Relaxed point defects in Zr4GaC3 (P63/mmc)

Each is one defect in a periodic cell, named by the atoms that it adds and removes. Nearby atoms may have rearranged, and its site needn't be the most stable one. Unless it was free, the lattice is the bulk crystal's, which may come from another functional.

One C vacancy (C41Ga14Zr56), relaxed in r2SCAN:
111
Lattice="-8.3695 -2.8993 0 6.6956 -5.7986 0 0 0 24.8342" pbc="T T T"
C -3.341 -5.817 -0.002
C -0.012 -5.813 0.002
C 3.367 -5.802 0.002
C -5.041 -2.896 -0.002
C -1.662 -2.885 -0.002
C 1.667 -2.881 0.002
Zr 1.663 -6.771 1.316
Zr -3.348 -3.866 1.318
Zr 0 -3.854 1.316
Zr 3.358 -3.872 1.316
Zr -1.671 -6.692 1.366
Zr -6.633 -3.905 1.366
Zr -1.739 -1.001 1.366
C -0.004 -7.732 2.774
C -5.033 -4.825 2.755
C -1.675 -4.845 2.755
C 1.674 -4.832 2.792
C 5.024 -4.835 2.774
C -3.336 -1.927 2.755
C 0.002 -1.929 2.774
Zr 0 0 3.929
Zr -3.364 -5.793 3.957
Zr 0.009 -5.799 3.963
Zr 3.343 -5.79 3.963
Zr -5.008 -2.888 3.957
Zr -1.671 -2.917 3.957
Zr 1.669 -2.907 3.963
Ga -1.682 -6.776 6.204
Ga 1.678 -6.777 6.215
Ga -6.701 -3.853 6.204
Ga -3.348 -3.866 6.213
Ga -0.013 -3.864 6.215
Ga 3.356 -3.856 6.215
Ga -1.66 -0.968 6.204
Zr -3.347 -5.798 8.474
Zr -0.002 -5.8 8.469
Zr 3.35 -5.799 8.469
Zr -5.022 -2.9 8.474
Zr -1.675 -2.898 8.474
Zr 1.674 -2.897 8.469
Zr 0 0 8.477
C 0 -7.731 9.638
C -5.022 -4.833 9.638
C -1.673 -4.832 9.638
C 1.674 -4.832 9.632
C 5.021 -4.833 9.638
C -3.348 -1.932 9.638
C 0.001 -1.933 9.638
Zr -1.673 -6.764 11.106
Zr 1.674 -6.765 11.104
Zr -6.695 -3.867 11.106
Zr -3.348 -3.866 11.107
Zr 0 -3.866 11.104
Zr 3.347 -3.866 11.104
Zr -1.675 -0.966 11.106
C -3.348 -5.799 12.417
C 0 -5.799 12.417
C 3.348 -5.799 12.417
C -5.022 -2.899 12.417
C -1.674 -2.899 12.417
C 1.674 -2.899 12.417
C 0 0 12.417
Zr 0.001 -7.732 13.728
Zr -5.021 -4.832 13.73
Zr -1.674 -4.832 13.73
Zr 1.674 -4.832 13.728
Zr 5.021 -4.831 13.728
Zr -3.348 -1.933 13.73
Zr -0.001 -1.934 13.728
C -1.675 -6.764 15.197
C 1.674 -6.766 15.196
C -6.695 -3.865 15.197
C -3.348 -3.866 15.202
C -0.001 -3.865 15.196
C 3.349 -3.865 15.196
C -1.674 -0.967 15.197
Zr -3.347 -5.801 16.365
Zr 0.001 -5.799 16.36
Zr 3.348 -5.798 16.36
Zr -5.024 -2.899 16.365
Zr -1.672 -2.898 16.365
Zr 1.673 -2.899 16.36
Zr 0 0 16.357
Ga -0.014 -7.73 18.63
Ga -5.03 -4.842 18.619
Ga -1.661 -4.834 18.619
Ga 1.674 -4.832 18.621
Ga 5.027 -4.845 18.63
Ga -3.352 -1.921 18.619
Ga 0.008 -1.922 18.63
Zr -3.343 -5.79 20.871
Zr -0.003 -5.781 20.877
Zr 3.335 -5.81 20.877
Zr -5.017 -2.907 20.871
Zr -1.683 -2.899 20.871
Zr 1.691 -2.905 20.877
Zr 0 0 20.905
C -3.348 -3.866 22.043
C -1.676 -6.768 22.06
C 1.662 -6.771 22.079
C -6.698 -3.862 22.06
C 0.001 -3.852 22.079
C 3.359 -3.873 22.079
C -1.67 -0.966 22.06
Zr 0.065 -7.697 23.468
Zr -5.032 -4.826 23.518
Zr -1.674 -4.844 23.518
Zr 1.674 -4.832 23.516
Zr 4.959 -4.793 23.468
Zr -0.002 -2.006 23.468
Zr -3.337 -1.927 23.518
